Relaxed point defects in SMg (P4mm)

Each is one defect in a periodic cell, named by the atoms that it adds and removes. Nearby atoms may have rearranged, and its site needn't be the most stable one. Unless it was free, the lattice is the bulk crystal's, which may come from another functional.

One interstitial Cu atom (CuMg39S39, net moment 1 μB), relaxed in r2SCAN with the lattice free:
79
Lattice="7.3506 0 0 0 7.3506 0.0013 0 0.0049 26.1376" pbc="T T T"
Mg 3.677 0.018 0.04
S 1.867 1.848 0.047
S 5.487 1.848 0.047
Mg 0.002 3.59 0.047
Mg 3.677 3.601 0.015
S 1.894 5.483 0.077
S 5.46 5.483 0.077
Mg 1.808 1.791 2.558
Mg 5.546 1.791 2.558
Mg 1.816 5.528 2.605
Mg 5.538 5.528 2.605
S 0.002 3.661 2.722
S 3.677 3.665 2.685
S 3.677 7.344 2.738
S 0.002 7.335 2.848
Mg 3.677 3.658 5.135
Mg 0.002 3.658 5.275
Mg 0.002 7.341 5.297
Mg 3.677 7.343 5.279
S 1.87 1.858 5.41
S 5.484 1.858 5.41
S 1.871 5.467 5.405
S 5.483 5.467 5.405
Mg 1.792 1.777 7.914
Mg 5.562 1.777 7.914
Mg 1.792 5.545 7.914
Mg 5.562 5.545 7.914
S 0.002 3.663 7.951
S 0.002 7.336 7.95
S 3.677 7.335 7.95
S 1.86 1.844 10.486
S 5.494 1.844 10.486
Mg 0.002 3.661 10.528
S 1.86 5.478 10.487
S 5.494 5.478 10.487
Mg 0.002 7.336 10.533
Mg 3.677 7.336 10.529
Mg 3.677 3.661 10.618
Mg 1.839 1.823 13.149
Mg 5.515 1.823 13.149
S 0.002 3.661 13.102
S 3.677 3.66 13.137
Mg 1.839 5.498 13.149
Mg 5.515 5.498 13.149
S 0.002 7.336 13.082
S 3.677 7.336 13.103
S 1.836 1.819 15.711
S 5.518 1.819 15.711
S 1.837 5.501 15.711
S 5.517 5.501 15.711
Mg 0.002 3.66 15.757
Mg 3.677 3.659 15.766
Mg 0.002 7.335 15.761
Mg 3.677 7.336 15.757
S 0.002 3.66 18.32
S 3.677 3.659 18.315
S 0.002 7.334 18.319
S 3.677 7.335 18.321
Mg 1.839 1.823 18.372
Mg 5.515 1.823 18.372
Mg 1.841 5.496 18.367
Mg 5.513 5.496 18.367
S 1.839 1.823 20.932
S 5.515 1.823 20.932
S 1.843 5.494 20.928
S 5.511 5.494 20.928
Mg 0.002 7.328 20.948
Mg 0.002 3.656 20.98
Mg 3.677 3.652 20.968
Mg 3.677 7.341 20.977
S 0.002 0.019 23.478
S 3.677 3.661 23.52
Mg 1.827 1.818 23.629
Mg 5.527 1.818 23.629
S 0.002 3.68 23.558
Mg 1.854 5.502 23.581
Mg 5.5 5.502 23.581
S 3.677 7.333 23.553
Cu 0.002 6.59 25.617
